Relaxed crystal structures

Li2VI4 (Cmmm), relaxed in r2SCAN+rVV10:
{"group": "Cmmm", "cell": {"a": 8.374, "b": 11.786, "c": 4.139}, "sites": [["Li", "4e", 0.25, 0.25, 0], ["V", "2c", 0.5, 0, 0.5], ["I", "4g", 0.2632, 0, 0], ["I", "4j", 0, 0.257, 0.5]]}

CsVTe2 (C2/c), relaxed in r2SCAN+rVV10:
{"group": "C2/c", "cell": {"a": 8.017, "b": 13.463, "c": 6.377, "beta": 114.14}, "sites": [["Cs", "4e", 0, 0.359, 0.25], ["V", "4e", 0, 1.004, 0.25], ["Te", "8f", 0.195, 0.1125, 0.0972]]}

Cs2VAs2 (Ibam), relaxed in r2SCAN+rVV10:
{"group": "Ibam", "cell": {"a": 7.742, "b": 14.405, "c": 6.321}, "sites": [["Cs", "8j", 0.1505, 0.3455, 0], ["V", "4a", 0, 0, 0.25], ["As", "8j", 0.1668, 0.0899, 0]]}

Cs2VSb2 (Ibam), relaxed in r2SCAN+rVV10:
{"group": "Ibam", "cell": {"a": 8.112, "b": 15.352, "c": 6.785}, "sites": [["Cs", "8j", 0.1541, 0.3485, 0], ["V", "4a", 0, 0, 0.25], ["Sb", "8j", 0.1722, 0.0947, 0]]}

Cs3VAs2 (C2/c), relaxed in r2SCAN+rVV10:
{"group": "I2/c", "cell": {"a": 8.783, "b": 15.914, "c": 6.536, "beta": 87.69}, "sites": [["Cs", "8f", 0.1925, 0.1887, 0.5057], ["Cs", "4e", 0, 0.465, 0.25], ["V", "4e", 0, -0.0005, 0.25], ["As", "8f", 0.1585, 0.0782, -0.008]]}

Cs5V2As4 (I222), relaxed in r2SCAN+rVV10:
{"group": "I222", "cell": {"a": 8.33, "b": 15.479, "c": 6.417}, "sites": [["Cs", "8k", 0.2603, 0.1728, 0.2712], ["Cs", "2b", 0.5, 0, 0], ["V", "2a", 0, 0, 0], ["V", "2c", 0, 0, 0.5], ["As", "8k", 0.1558, 0.0863, 0.7557]]}

Cs5V2Sb2As2 (C2/m), relaxed in r2SCAN+rVV10:
{"group": "C2/m", "cell": {"a": 16.668, "b": 6.186, "c": 8.159, "beta": 109.33}, "sites": [["Cs", "2a", 0, 0, 0], ["Cs", "4i", 0.2291, 0, 0.3499], ["Cs", "4i", 0.3534, 0, 0.0183], ["V", "4h", 0, 0.2576, 0.5], ["Sb", "4i", 0.1262, 0, 0.6974], ["As", "4i", 0.4405, 0, 0.6638]]}
